Relaxed structures: P42/mnm Bi2MgO6(100) on P42/mnm SnO2(100)

1 cell of Bi2MgO6(100) on 3 of SnO2(100), with [010] along [010]; the film is strained by −1.5% and −1.5% in the plane and +2.1% along its normal. The learned potential PET-MAD placed the film on the substrate, for up to three pairs of terminations. DFT then relaxed up to 6 Å on each side of the interface, with the rest of the substrate held and the rest of the film rigid, and the same atoms of each slab alone.

The strained slab of P42/mnm Bi2MgO6(100) alone (20 Bi, 10 Mg and 60 O atoms), relaxed in r2SCAN+rVV10:
90
Lattice="0 4.7519 0 -9.6145 0 0 0 0 38.4" pbc="T T F"
O -3.207 1.513 7.054
O -6.389 1.688 7.063
O -0.022 1.682 7.066
Mg -8.012 2.336 8.112
Bi -4.835 2.293 8.114
Bi -1.577 2.293 8.111
O -3.205 3.474 8.869
O -6.41 3.462 8.977
O -0.002 3.462 8.973
O -8.011 1.04 9.678
O -4.762 1.006 9.718
O -1.65 1.009 9.719
Bi -6.403 0.009 10.591
Bi -0.007 0.012 10.584
Mg -3.206 4.748 10.589
O -8.016 3.781 11.521
O -4.779 3.786 11.486
O -1.629 3.791 11.488
O -9.598 1.422 12.131
O -6.429 1.426 12.13
O -3.206 1.395 12.123
Mg -8.013 2.378 13.042
Bi -4.817 2.379 13.046
Bi -1.594 2.381 13.041
O -9.595 3.29 13.993
O -6.432 3.317 13.975
O -3.209 3.327 14.009
O -8.018 0.95 14.539
O -4.79 0.912 14.553
O -1.626 0.94 14.573
Bi -6.403 0.005 15.508
Mg -3.209 0.001 15.506
Bi -0.012 0.003 15.503
O -4.79 3.816 16.436
O -8.011 3.807 16.47
O -1.624 3.844 16.455
O -9.596 1.439 17.039
O -3.203 1.434 17.001
O -6.43 1.47 17.017
Mg -8.013 2.378 17.968
Bi -4.817 2.379 17.972
Bi -1.594 2.381 17.966
O -9.595 3.29 18.918
O -6.432 3.317 18.901
O -3.209 3.327 18.935
O -4.79 0.912 19.479
O -1.626 0.94 19.498
O -8.018 0.95 19.464
Bi -6.403 0.005 20.434
Mg -3.209 0.001 20.432
Bi -0.012 0.003 20.428
O -8.011 3.807 21.396
O -4.79 3.816 21.362
O -1.624 3.844 21.381
O -3.203 1.434 21.927
O -6.43 1.47 21.943
O -9.596 1.439 21.965
Mg -8.013 2.378 22.894
Bi -4.817 2.379 22.897
Bi -1.594 2.381 22.892
O -9.595 3.29 23.844
O -6.432 3.317 23.826
O -3.209 3.327 23.86
O -4.79 0.912 24.404
O -1.626 0.94 24.424
O -8.018 0.95 24.39
Bi -6.403 0.005 25.36
Mg -3.209 0.001 25.358
Bi -0.012 0.003 25.354
O -8.014 3.778 26.288
O -4.791 3.803 26.279
O -1.624 3.808 26.281
O -9.59 1.411 26.926
O -6.437 1.415 26.925
O -3.209 1.402 26.887
Mg -8.015 2.378 27.812
Bi -4.814 2.386 27.817
Bi -1.597 2.384 27.811
O -9.571 3.379 28.695
O -6.459 3.381 28.692
O -3.204 3.409 28.733
O -4.802 1.086 29.444
O -1.615 1.086 29.438
O -8.014 1.108 29.531
Bi -6.381 4.678 30.288
Mg -3.208 4.697 30.298
Bi -0.035 4.681 30.286
O -4.833 4.041 31.334
O -1.581 4.051 31.341
O -8.015 3.924 31.367
